Relaxed surfaces of Ti3Sc2Sb2S12 (C2/m)

Miller indices refer to the conventional cell with roughly a = 12.3 Å, b = 7.1 Å, c = 19.5 Å, beta = 101.7°. A slab's termination, or an adsorbate's site, needn't be the most stable one. Unless it was free, the lattice is the bulk crystal's, which may come from another functional.

A (001) slab (24 S, 4 Sb, 4 Sc and 6 Ti atoms), relaxed in r2SCAN+rVV10 with the first 15 atoms held:
38
Lattice="7.1045 0 0 3.5523 6.2748 0 0 0 33.0952" pbc="T T F"
S 3.552 4.196 11.874
Sb 7.105 0.031 13.156
Sb 3.552 2.145 14.396
S 1.743 1.135 15.742
S 5.361 1.135 15.742
S 7.105 4.096 15.792
S 3.552 4.194 15.809
Sc 7.105 6.264 17.176
Ti 5.366 3.198 17.252
Ti 8.843 3.198 17.252
S 3.552 2.162 18.49
S 7.105 2.149 18.567
S 5.366 5.087 18.641
S 8.843 5.087 18.641
Ti 7.105 4.093 20.021
Sb 7.105 4.034 7.537
S 7.105 6.166 8.688
S 7.105 0.068 8.945
S 1.777 3.007 8.863
S 5.327 3.007 8.863
Ti 7.105 2.049 10.316
Sc 5.334 5.182 10.297
Sc 8.875 5.182 10.297
S 7.105 4.03 11.68
S 1.766 1.07 11.752
S 5.338 1.07 11.752
S 5.37 3.097 21.402
S 8.839 3.097 21.402
S 7.105 6.038 21.474
S 3.552 6.03 21.551
Ti 5.362 4.987 22.786
Ti 8.847 4.987 22.786
Sc 7.105 1.914 22.882
S 3.552 3.967 24.222
S 7.105 4.095 24.242
S 1.816 0.777 24.328
S 5.289 0.777 24.328
Sb 3.552 6.018 25.566

A (001) slab (48 S, 8 Sb, 8 Sc and 12 Ti atoms), relaxed in r2SCAN+rVV10:
76
Lattice="7.2105 0 0 0.2104 12.3651 0 0 0 34.3357" pbc="T T F"
Ti 0.032 0.006 7.899
S 5.493 0.988 8.769
S 3.666 4.046 8.841
S 1.874 7.329 8.807
S 0.228 10.351 8.774
S 1.724 0.98 8.872
S 7.122 3.994 8.872
S 5.422 7.163 8.86
S 3.652 10.309 8.955
Ti 5.208 5.167 9.979
Ti 3.625 8.024 9.97
Sc 1.83 5.209 10.072
Ti 7.157 2.199 10.358
Ti 1.997 11.23 10.413
Sc 5.544 11.222 10.36
S 3.669 6.182 11.539
S 0.019 0.008 11.633
S 1.731 3.006 11.647
S 5.388 3.049 11.636
S 7.153 6.116 11.691
S 1.902 9.249 11.657
S 3.672 12.344 11.709
S 5.425 9.156 11.763
Sb 7.176 4.118 13.023
Sb 3.694 10.235 13.104
Sb 7.256 8.183 14.239
Sb 3.529 1.998 14.391
S 5.378 3.031 15.621
S 1.864 9.23 15.571
S 7.203 6.138 15.66
S 5.486 9.209 15.669
S 0.069 0.051 15.842
S 1.749 3.017 15.771
S 3.761 6.198 15.753
S 3.716 12.319 15.783
Sc 1.877 7.186 17.114
Ti 5.485 7.185 17.104
Ti 1.788 1.014 17.232
Sc 5.396 1.013 17.222
Sc 3.636 4.1 17.168
Sc 7.347 10.282 17.168
S 7.204 8.149 18.494
S 3.512 2.001 18.583
S 5.524 5.182 18.565
S 3.767 8.245 18.552
S 0.07 2.061 18.675
S 1.895 5.168 18.714
S 1.997 11.355 18.667
S 5.619 11.334 18.764
Sb 3.744 6.201 19.945
Sb 0.016 0.016 20.097
Sb 3.789 10.329 21.231
Sb 0.097 4.081 21.312
S 0.12 2.083 22.645
S 3.811 8.22 22.627
S 2.058 11.409 22.572
S 1.885 5.15 22.699
S 5.542 5.193 22.689
S 7.254 8.191 22.703
S 5.581 11.315 22.679
S 3.604 2.017 22.796
Ti 5.486 9.334 23.922
Ti 0.116 6 23.978
Sc 1.939 9.343 23.976
Sc 5.443 2.99 24.264
Ti 3.648 0.175 24.366
Ti 2.065 3.032 24.357
S 3.831 10.255 25.38
S 5.398 0.87 25.529
S 1.851 1.036 25.476
S 0.151 4.205 25.464
S 3.607 4.154 25.495
S 5.549 7.219 25.464
S 1.78 7.211 25.567
S 7.255 10.214 25.561
Ti 7.241 8.193 26.436

A (112) slab (72 S, 12 Sb, 12 Sc and 18 Ti atoms), relaxed in r2SCAN+rVV10 with the first 38 atoms held:
114
Lattice="7.2105 0 0 3.4379 24.1781 0 0 0 27.6245" pbc="T T F"
S 7.289 9.51 12.42
S 3.856 6.069 12.534
S 7.292 6.064 12.458
Sc 1.97 7.817 12.499
Ti 5.495 7.88 12.542
S 7.367 13.064 12.511
S 9.198 21.503 12.482
S 5.62 1.02 12.561
S 2.019 1.111 12.649
Sb 7.394 2.759 12.576
S 3.85 9.55 12.62
Ti 5.722 14.733 12.589
Sc 9.248 14.796 12.633
S 7.361 16.544 12.597
Sb 3.823 19.855 12.555
S 5.597 21.594 12.57
Sc 3.722 23.396 12.566
S 3.928 13.103 12.711
S 3.925 16.55 12.674
S 5.574 4.259 14.896
Sb 3.804 2.537 14.961
S 2.021 4.274 14.991
Ti 3.782 6.08 14.975
S 5.551 7.729 14.956
S 5.58 11.186 15.049
S 3.86 19.768 15.038
S 7.3 19.875 15.019
S 2.137 7.75 15.052
Ti 3.859 9.468 15.051
S 2.167 11.207 15.145
Ti 3.936 12.856 15.126
S 5.697 14.662 15.111
Sb 3.913 16.399 15.14
Ti 5.578 21.557 15.051
Sc 9.183 21.557 15.051
S 3.855 23.24 15.082
S 7.296 23.346 15.063
S 2.143 14.677 15.205
S 3.45 9.939 7.022
S 3.526 16.927 7.234
Sb 7.418 24.001 7.41
S 2.239 1.516 7.461
S 5.635 5.213 7.478
S 5.772 1.486 7.615
S 7.251 9.716 7.629
S 7.318 13.078 7.638
S 7.346 20.127 7.574
Sc 5.328 11.454 7.694
S 3.539 13.172 7.71
S 2.153 5.078 7.789
Sb 3.834 6.803 7.824
Ti 2.027 11.548 7.801
S 7.325 16.81 7.801
Sc 5.358 18.454 7.873
Ti 9.306 18.475 7.935
Sc 3.987 3.399 7.961
S 3.547 20.2 7.971
S 7.428 23.581 9.839
Sb 7.352 6.155 9.938
S 1.879 7.931 9.935
Ti 7.261 9.743 9.913
Ti 7.328 13.145 10.034
S 3.679 23.675 10.018
Ti 5.76 1.13 10.054
Sc 2.133 1.201 10.059
S 7.437 2.934 10.112
S 5.501 7.87 10.056
S 1.816 11.369 10.131
S 9.047 14.848 10.076
Ti 7.377 16.48 10.103
Sb 7.392 20.133 10.051
S 5.61 11.395 10.16
S 5.613 14.852 10.189
S 4.025 2.891 10.332
S 9.111 18.315 10.297
S 5.653 18.4 10.348
S 7.544 2.368 17.2
S 3.788 2.383 17.423
Sc 5.64 4.148 17.436
S 7.56 5.844 17.387
S 3.794 5.862 17.433
S 7.638 9.375 17.421
Ti 2.135 4.231 17.469
S 3.89 9.369 17.479
S 5.601 17.811 17.493
S 9.198 17.893 17.525
Ti 2.303 11.069 17.555
Sc 5.751 11.111 17.596
S 3.877 12.837 17.614
Sc 7.34 19.702 17.647
S 5.517 21.583 17.571
Sb 7.324 23.301 17.562
Sb 7.418 16.121 17.685
S 9.14 21.623 17.673
S 7.66 12.842 17.801
Ti 0.318 2.204 19.425
Ti 7.502 5.855 19.68
Ti 7.594 9.004 19.659
S 5.806 0.542 19.83
S 1.975 3.951 19.801
Sb 3.702 23.008 19.77
S 1.977 0.511 19.918
S 5.893 7.446 19.95
Ti 9.325 17.907 19.891
S 5.983 3.938 19.982
S 2.196 10.712 20.042
Sc 5.412 17.796 19.987
S 7.362 16.063 20.13
S 7.375 19.425 20.136
S 1.922 7.368 20.243
S 5.953 10.761 20.223
Sb 7.707 12.482 20.221
S 3.528 16.19 20.3
S 3.623 19.52 20.296

A (20-3) slab (72 S, 12 Sb, 12 Sc and 18 Ti atoms), relaxed in r2SCAN+rVV10 with the first 38 atoms held:
114
Lattice="7.1045 0 0 -3.5523 24.3874 0 0 0 27.6803" pbc="T T F"
S 1.763 8.25 12.472
S 5.341 8.25 12.472
Sb 0 10 12.451
S 0 13.39 12.53
Ti -1.813 15.142 12.453
Ti 1.813 15.142 12.453
S 0 16.754 12.531
S 3.552 16.823 12.495
S 0 23.969 12.516
Ti 0 6.508 12.567
S 3.552 13.435 12.619
S 0 20.582 12.64
S 3.552 20.651 12.604
S 3.552 24.014 12.604
Sb 0 3.017 12.684
S 1.763 4.767 12.663
S 5.341 4.767 12.663
Ti -1.739 22.262 12.682
Ti 1.739 22.262 12.682
S 0 10.252 14.906
S 0 6.611 14.973
Sb 0 13.501 15.017
S -1.809 15.184 15.009
S 1.809 15.184 15.009
S -1.738 22.297 15.026
S 1.738 22.297 15.026
S 1.743 1.623 15.126
S 5.361 1.623 15.126
Sb 3.552 3.306 15.118
Sc 1.776 8.404 15.068
Sc 5.328 8.404 15.068
Sc 0 17.019 15.056
S -1.738 18.897 15.109
S 1.738 18.897 15.109
Ti 0 20.597 15.068
Sc 0 24.176 15.079
S 3.552 6.555 15.23
S 3.552 10.196 15.162
S 0 9.891 7.207
Sb 3.552 5.689 7.252
S 3.552 9.71 7.415
S 0 16.985 7.406
S 1.86 3.954 7.527
S 5.245 3.954 7.527
S 3.552 12.925 7.471
S 0 13.092 7.546
S 3.552 20.112 7.519
S 0 20.165 7.487
S 3.552 16.923 7.67
S 1.879 0.664 7.827
S 5.226 0.664 7.827
Ti -1.618 11.48 7.768
Ti 1.618 11.48 7.768
Ti -1.663 18.536 7.897
Ti 1.663 18.536 7.897
Sb 0 23.233 8.095
Ti 3.552 2.24 8.215
S 3.552 6.362 9.617
Sb 3.552 9.585 9.849
Ti 3.552 16.78 10.042
Sc 1.752 4.583 10.083
Sc 5.352 4.583 10.083
S 0 6.363 10.118
S 1.773 11.342 10.085
S 5.332 11.342 10.085
Sc 3.552 13.329 10.072
S -1.802 15.096 10.089
S 1.802 15.096 10.089
Sc 3.552 20.367 10.056
S -1.75 22.262 10.091
S 1.75 22.262 10.091
Sb 3.552 24.014 10.091
S 0 2.749 10.234
S -1.802 18.529 10.167
S 1.802 18.529 10.167
S 3.552 2.718 10.416
S 0 3.422 17.348
S 3.552 20.57 17.386
S 0 0.027 17.517
Ti 3.552 10.166 17.501
S 1.795 12.08 17.467
S 5.31 12.08 17.467
Sb 3.552 13.885 17.465
Ti -1.717 18.972 17.455
Ti 1.717 18.972 17.455
S 0 20.644 17.493
S 3.552 0.083 17.625
S 3.552 3.469 17.582
S 0 17.246 17.634
Ti 1.773 1.681 17.687
Ti 5.331 1.681 17.687
Sb 3.552 6.698 17.73
S 1.796 8.538 17.678
S 5.308 8.538 17.678
S 3.552 17.201 17.678
Sc 0 3.732 19.73
Sc 3.552 21.046 19.799
Sc 1.864 12.074 19.914
Sc 5.24 12.074 19.914
Ti 3.552 24.243 19.856
S 1.663 1.849 19.988
S 5.441 1.849 19.988
S 3.552 13.953 20.006
S -1.748 19.188 20.035
S 1.748 19.188 20.035
S 1.76 5.604 20.094
S 5.345 5.604 20.094
Sb 0 7.173 20.142
S 3.552 10.325 20.059
Sb 3.552 17.572 20.121
S -1.875 22.823 20.199
S 1.875 22.823 20.199
S 0 10.9 21.142
S 0 13.016 21.353

A (11-5) slab (72 S, 12 Sb, 12 Sc and 18 Ti atoms), relaxed in r2SCAN+rVV10 with the first 56 atoms held:
114
Lattice="7.2105 0 0 0.569 34.8243 0 0 0 28.8565" pbc="T T F"
S 5.519 12.28 12.544
S 1.91 12.196 12.639
Ti 1.929 9.717 12.713
Sc 5.535 9.717 12.713
S 5.574 19.514 12.748
S 2.021 19.607 12.729
Ti 1.995 22.13 12.687
S 2.051 24.547 12.729
S 5.848 24.643 12.704
S 5.79 29.615 12.723
S 2.377 29.711 12.698
Ti 2.433 32.129 12.74
Sc 5.958 32.169 12.675
S 2.407 34.651 12.697
S 6.064 34.744 12.679
S 1.949 7.238 12.788
Sc 5.68 22.089 12.752
S 5.55 7.154 12.883
S 3.777 2.437 14.372
S 7.213 2.361 14.381
Sb 3.765 4.908 14.412
S 3.652 9.761 14.396
Sc 3.785 12.282 14.439
S 7.358 14.78 14.376
Sb 7.394 17.263 14.351
Ti 7.492 24.641 14.376
Ti 4.069 29.694 14.439
S 4.078 32.126 14.411
S 0.638 32.324 14.363
Sb 0.175 7.301 14.526
S 0.211 9.785 14.501
S 3.917 14.803 14.482
Sb 3.804 19.656 14.466
S 3.792 22.127 14.505
S 7.567 22.203 14.496
S 7.5 27.064 14.515
S 4.061 27.263 14.466
Ti 0.646 34.747 14.501
S 2.019 17.41 15.994
S 5.519 0.017 16.148
Sc 1.889 2.475 16.125
S 5.548 4.957 16.148
S 1.995 5.05 16.129
S 5.62 17.326 16.089
Ti 5.705 27.26 16.138
Ti 5.574 2.435 16.19
S 5.659 12.368 16.239
Sc 2.035 14.847 16.164
Ti 5.64 14.847 16.164
S 2.074 24.644 16.199
S 5.731 24.738 16.18
Sc 2.18 27.219 16.202
S 5.761 29.677 16.18
S 2.348 29.773 16.155
S 2.29 34.745 16.173
S 2.05 12.284 16.333
S 7.57 27.026 7.43
S 7.251 4.16 7.485
Sb 7.243 6.603 7.498
S 4.136 27.103 7.482
Sb 4.122 29.54 7.557
S 3.845 4.108 7.67
Ti 7.54 24.882 7.906
S 1.871 6.886 9.058
Ti 5.44 4.261 9.235
S 5.453 6.802 9.153
S 2.069 24.573 9.197
S 5.804 24.673 9.246
S 5.916 29.592 9.242
S 2.33 29.72 9.18
Sc 1.89 4.267 9.279
Sc 2.262 27.203 9.266
S 1.909 1.645 9.435
S 5.563 1.764 9.43
Ti 5.808 27.201 9.443
Sb 0.078 0.001 10.906
Sc 7.31 6.959 10.937
S 3.664 9.64 10.898
S 7.514 22.226 10.95
S 4.109 32.056 10.896
S 0.688 32.224 10.949
Sb 3.722 1.9 11.042
S 7.275 4.479 11
S 0.231 9.593 11.042
Sb 3.685 12.067 10.954
S 7.565 27.078 10.951
S 4.095 27.186 10.965
S 3.793 4.373 11.056
Ti 4.124 29.751 11.113
S 3.72 22.252 11.188
Ti 7.55 24.545 11.159
Sc 7.455 17.291 17.619
Ti 0.02 0.043 17.702
S 3.847 2.314 17.71
Sb 7.516 24.827 17.838
Ti 4.008 29.672 17.768
S 0.06 2.341 17.94
Sb 3.879 12.468 17.905
S 4.047 32.19 17.915
S 0.571 32.291 17.927
S 3.921 14.941 17.98
S 7.404 15.019 18.007
S 7.506 27.245 17.991
S 4.053 27.319 17.963
Ti 2.3 32.213 19.429
S 2.238 29.796 19.645
Sc 5.879 32.2 19.616
S 2.348 34.713 19.617
S 5.806 29.675 19.707
S 6.069 34.814 19.675
Ti 0.607 34.52 20.955
Sb 4.021 29.869 21.334
S 4.016 32.292 21.413
S 0.583 32.374 21.447
